Relaxed structures: P63/mmc Ru(0001) on R3m KNO3(11-20)

12 cells of Ru(0001) on 3 of KNO3(11-20), with [1-210] along [0001]; the film is strained by +1.7% and +0.7% in the plane and −0.4% along its normal. The learned potential PET-MAD placed the film on the substrate, for up to three pairs of terminations. DFT then relaxed up to 6 Å on each side of the interface, with the rest of the substrate held and the rest of the film rigid, and the same atoms of each slab alone.

The interface (K21N21O63Ru72), relaxed in r2SCAN+rVV10:
177
Lattice="5.4225 6.1993 0 -7.0873 6.1993 0 0 0 44.8" pbc="T T F"
O -5.06 4.579 6.984
O -0.89 4.579 6.984
O 3.28 4.579 6.984
O -0.214 2.702 7.838
K -2.97 6.207 7.845
K 1.2 6.208 7.845
K 5.37 6.207 7.845
O -3.132 8.901 7.838
O 1.038 8.901 7.838
N -0.909 3.734 7.907
N 3.261 3.734 7.907
N 0.343 9.934 7.907
O -1.608 3.95 8.931
O 2.562 3.95 8.931
O -0.355 10.15 8.931
O -5.141 7.015 9.495
O -0.971 7.015 9.495
O 3.199 7.015 9.495
K 0.573 3.033 10.578
O -3.709 5.784 10.559
O 0.461 5.784 10.559
O 4.631 5.784 10.559
N -4.669 6.587 10.572
N -0.499 6.587 10.572
N 3.671 6.587 10.572
K -2.345 9.232 10.578
K 1.825 9.232 10.578
O -5.125 6.999 11.663
O -0.955 6.999 11.663
O 3.215 6.999 11.663
O -1.577 3.922 12.235
O 2.593 3.922 12.235
O -0.324 10.122 12.235
O -0.153 2.677 13.327
N -1.112 3.496 13.327
N 3.058 3.496 13.327
K -2.977 6.131 13.327
K 1.193 6.131 13.327
K 5.363 6.131 13.327
O -3.07 8.876 13.327
O 1.1 8.876 13.327
N 0.14 9.695 13.327
O -1.577 3.922 14.42
O 2.593 3.922 14.42
O -0.324 10.122 14.42
O -5.12 7.022 14.953
O -0.951 7.022 14.953
O 3.219 7.022 14.953
K 0.567 3.031 16.046
O -3.697 5.776 16.046
O 0.473 5.776 16.046
O 4.643 5.776 16.046
N -4.656 6.596 16.046
N -0.486 6.596 16.046
N 3.684 6.596 16.046
K -2.351 9.231 16.046
K 1.819 9.231 16.046
O -5.12 7.022 17.138
O -0.951 7.022 17.138
O 3.219 7.022 17.138
O -1.577 3.922 17.672
O 2.593 3.922 17.672
O -0.324 10.122 17.672
O -0.153 2.677 18.764
N -1.112 3.496 18.764
N 3.058 3.496 18.764
K -2.977 6.131 18.764
K 1.193 6.131 18.764
K 5.363 6.131 18.764
O -3.07 8.876 18.764
O 1.1 8.876 18.764
N 0.14 9.695 18.764
O -1.577 3.922 19.856
O 2.593 3.922 19.856
O -0.324 10.122 19.856
O -5.109 7.004 20.442
O -0.948 7.003 20.424
O 3.188 7.075 20.411
K 0.679 3.009 21.508
O -3.709 5.705 21.474
O 4.501 5.733 21.499
O 0.479 5.784 21.512
N -4.719 6.455 21.503
N -0.517 6.55 21.51
N 3.609 6.609 21.494
K -2.343 9.185 21.47
K 1.793 9.237 21.543
O -5.301 6.68 22.58
O -1.05 6.896 22.593
O 3.157 7.056 22.585
O -4.258 9.344 23.269
O -0.434 9.87 23.276
O -0.968 3.7 23.468
K -3.079 5.703 24.194
K 1.078 6.142 24.202
K 5.173 6.116 24.197
N -4.285 9.274 24.523
N -0.526 9.658 24.523
N -0.993 3.049 24.558
O 0.082 2.57 25.045
O -4.024 8.186 25.113
O -1.648 9.817 25.105
O -2.087 2.986 25.197
O 2.524 4.129 25.177
O 0.522 9.381 25.18
Ru 0.458 2.195 27.3
Ru -2.148 2.762 27.341
Ru 2.347 4.327 27.312
Ru -3.885 7.91 27.304
Ru 0.593 9.449 27.332
Ru -2.008 10.011 27.314
Ru -0.331 4.895 27.386
Ru -3 5.349 27.393
Ru -5.676 5.879 27.375
Ru 4.135 6.336 27.387
Ru 1.454 6.875 27.404
Ru -1.207 7.334 27.378
Ru -0.97 1.707 29.36
Ru 0.838 3.779 29.378
Ru -1.829 4.306 29.406
Ru -4.52 4.823 29.402
Ru 2.644 5.848 29.392
Ru -0.027 6.371 29.396
Ru -2.712 6.89 29.37
Ru -5.382 7.414 29.35
Ru 1.784 8.445 29.383
Ru -0.899 8.953 29.379
Ru -3.562 9.476 29.351
Ru -1.758 11.539 29.389
Ru 0.531 2.238 31.492
Ru -2.145 2.751 31.499
Ru 2.34 4.295 31.491
Ru -0.33 4.813 31.505
Ru -3.015 5.338 31.506
Ru -5.685 5.865 31.503
Ru 4.147 6.375 31.503
Ru 1.476 6.895 31.507
Ru -1.209 7.417 31.503
Ru -3.882 7.93 31.492
Ru 0.599 9.468 31.497
Ru -2.077 9.981 31.491
Ru -0.968 1.727 33.638
Ru 0.839 3.794 33.638
Ru -1.836 4.31 33.638
Ru -4.512 4.827 33.638
Ru 2.647 5.86 33.638
Ru -0.029 6.377 33.638
Ru -2.704 6.893 33.638
Ru -5.38 7.41 33.638
Ru 1.779 8.443 33.638
Ru -0.897 8.96 33.638
Ru -3.573 9.476 33.638
Ru -1.765 11.543 33.638
Ru 0.523 2.248 35.778
Ru -2.152 2.764 35.778
Ru 2.331 4.314 35.778
Ru -0.345 4.831 35.778
Ru -3.02 5.347 35.778
Ru -5.696 5.864 35.778
Ru 4.138 6.381 35.778
Ru 1.463 6.897 35.778
Ru -1.213 7.414 35.778
Ru -3.888 7.931 35.778
Ru 0.595 9.48 35.778
Ru -2.081 9.997 35.778
Ru -0.968 1.727 37.817
Ru 0.84 3.793 37.817
Ru -1.836 4.31 37.817
Ru -4.511 4.826 37.817
Ru 2.648 5.859 37.817
Ru -0.028 6.376 37.817
Ru -2.704 6.893 37.817
Ru -5.379 7.409 37.817
Ru 1.779 8.443 37.817
Ru -0.896 8.959 37.817
Ru -3.572 9.476 37.817
Ru -1.764 11.542 37.817

The strained slab of P63/mmc Ru(0001) alone (Ru72), relaxed in r2SCAN+rVV10:
72
Lattice="5.4225 6.1993 0 -7.0873 6.1993 0 0 0 24" pbc="T T F"
Ru 0.524 2.233 6.766
Ru -2.151 2.749 6.766
Ru 2.332 4.299 6.766
Ru -0.344 4.816 6.766
Ru -3.019 5.332 6.766
Ru -5.695 5.849 6.766
Ru 4.139 6.365 6.766
Ru 1.464 6.882 6.766
Ru -1.212 7.399 6.766
Ru -3.887 7.915 6.766
Ru 0.596 9.465 6.766
Ru -2.08 9.982 6.766
Ru -0.97 1.716 8.793
Ru 0.838 3.782 8.793
Ru -1.838 4.299 8.793
Ru -4.513 4.815 8.793
Ru 2.645 5.849 8.793
Ru -0.03 6.365 8.793
Ru -2.706 6.882 8.793
Ru -5.381 7.399 8.793
Ru 1.777 8.432 8.793
Ru -0.898 8.948 8.793
Ru -3.574 9.465 8.793
Ru -1.766 11.531 8.793
Ru 0.528 2.229 10.915
Ru -2.147 2.746 10.915
Ru 2.336 4.296 10.915
Ru -0.34 4.812 10.915
Ru -3.015 5.329 10.915
Ru -5.691 5.846 10.915
Ru 4.143 6.362 10.915
Ru 1.468 6.879 10.915
Ru -1.208 7.395 10.915
Ru -3.883 7.912 10.915
Ru 0.6 9.462 10.915
Ru -2.076 9.978 10.915
Ru -0.97 1.716 13.051
Ru 0.837 3.783 13.051
Ru -1.838 4.3 13.051
Ru -4.514 4.816 13.051
Ru 2.645 5.849 13.051
Ru -0.031 6.366 13.051
Ru -2.706 6.883 13.051
Ru -5.382 7.399 13.051
Ru 1.777 8.432 13.051
Ru -0.899 8.949 13.051
Ru -3.574 9.466 13.051
Ru -1.767 11.532 13.051
Ru 0.521 2.237 15.191
Ru -2.154 2.754 15.191
Ru 2.329 4.304 15.191
Ru -0.347 4.82 15.191
Ru -3.022 5.337 15.191
Ru -5.698 5.853 15.191
Ru 4.136 6.37 15.191
Ru 1.461 6.887 15.191
Ru -1.215 7.403 15.191
Ru -3.89 7.92 15.191
Ru 0.593 9.47 15.191
Ru -2.083 9.986 15.191
Ru -0.969 1.716 17.23
Ru 0.838 3.782 17.23
Ru -1.837 4.299 17.23
Ru -4.513 4.816 17.23
Ru 2.646 5.849 17.23
Ru -0.03 6.365 17.23
Ru -2.706 6.882 17.23
Ru -5.381 7.399 17.23
Ru 1.778 8.432 17.23
Ru -0.898 8.948 17.23
Ru -3.574 9.465 17.23
Ru -1.766 11.531 17.23
